Relaxed crystal structures

NaMg2Sn2 (P-3m1), relaxed in r2SCAN:
{"group": "P-3m1", "cell": {"a": 5.012, "c": 6.235}, "sites": [["Na", "1a", 0, 0, 0], ["Mg", "2d", "1/3", "2/3", 0.6862], ["Sn", "2d", "1/3", "2/3", 0.2157]]}

NaMg2Sb2 (P-3m1), no spin, relaxed in r2SCAN:
{"group": "P-3m1", "cell": {"a": 4.708, "c": 7.507}, "sites": [["Na", "1a", 0, 0, 0], ["Mg", "2d", "1/3", "2/3", 0.6383], ["Sb", "2d", "1/3", "2/3", 0.2495]]}

Cs2AuSn2 (Cmcm), relaxed in r2SCAN:
{"group": "Cmcm", "cell": {"a": 12.204, "b": 12.383, "c": 6.023}, "sites": [["Cs", "8g", 0.2833, 0.8959, 0.25], ["Au", "4c", 0, 1.0013, 0.25], ["Sn", "8f", 0, 0.1948, 0.0004]]}

KAu2Sn2 (P4/nmm), relaxed in r2SCAN:
{"group": "P4/nmm", "origin": 2, "cell": {"a": 4.872, "c": 10.937}, "sites": [["K", "2c", 0.25, 0.25, 0.2441], ["Au", "2a", 0.75, 0.25, 0], ["Au", "2c", 0.25, 0.25, 0.6269], ["Sn", "2b", 0.75, 0.25, 0.5], ["Sn", "2c", 0.25, 0.25, 0.8792]]}

Cs2AuSn2 (C2/c), relaxed in r2SCAN:
{"group": "C2/c", "cell": {"a": 12.371, "b": 6.98, "c": 9.23, "beta": 100.7}, "sites": [["Cs", "8f", 0.1861, 0.1699, 0.296], ["Au", "4a", 0, 0, 0], ["Sn", "8f", 0.0418, 0.3559, 0.908]]}

MgAu2Sn2 (P-4m2), relaxed in r2SCAN:
{"group": "P-4m2", "cell": {"a": 4.513, "c": 6.259}, "sites": [["Sn", "1a", 0, 0, 0], ["Sn", "1c", 0.5, 0.5, 0.5], ["Mg", "1b", 0.5, 0.5, 0], ["Au", "2g", 0, 0.5, 0.2529]]}

Mg2AuSn2 (P-4m2), relaxed in PBEsol:
{"group": "P-4m2", "cell": {"a": 4.421, "c": 6.193}, "sites": [["Au", "1a", 0, 0, 0], ["Sn", "2g", 0, 0.5, 0.2716], ["Mg", "2g", 0, 0.5, 0.7417]]}

Pt2AlSn2 (P-4m2), relaxed in PBEsol:
{"group": "P-4m2", "cell": {"a": 4.363, "c": 5.975}, "sites": [["Sn", "1a", 0, 0, 0], ["Sn", "1c", 0.5, 0.5, 0.5], ["Al", "1b", 0.5, 0.5, 0], ["Pt", "2g", 0, 0.5, 0.2354]]}

MgPt2Sn2 (P-4m2), relaxed in PBEsol:
{"group": "P-4m2", "cell": {"a": 4.382, "c": 6.062}, "sites": [["Sn", "1a", 0, 0, 0], ["Sn", "1c", 0.5, 0.5, 0.5], ["Mg", "1b", 0.5, 0.5, 0], ["Pt", "2g", 0, 0.5, 0.2508]]}

MgPd2Sn2 (P-4m2), relaxed in PBEsol:
{"group": "P-4m2", "cell": {"a": 4.37, "c": 6.065}, "sites": [["Sn", "1a", 0, 0, 0], ["Sn", "1c", 0.5, 0.5, 0.5], ["Mg", "1b", 0.5, 0.5, 0], ["Pd", "2g", 0, 0.5, 0.2552]]}

CaPd2Sn2 (P-4m2), relaxed in PBEsol:
{"group": "P-4m2", "cell": {"a": 4.51, "c": 6.249}, "sites": [["Sn", "1a", 0, 0, 0], ["Sn", "1c", 0.5, 0.5, 0.5], ["Ca", "1b", 0.5, 0.5, 0], ["Pd", "2g", 0, 0.5, 0.2695]]}

MgPd2Sn2 (P-4m2), relaxed in r2SCAN:
{"group": "P-4m2", "cell": {"a": 4.396, "c": 6.086}, "sites": [["Sn", "1a", 0, 0, 0], ["Sn", "1c", 0.5, 0.5, 0.5], ["Mg", "1b", 0.5, 0.5, 0], ["Pd", "2g", 0, 0.5, 0.2548]]}
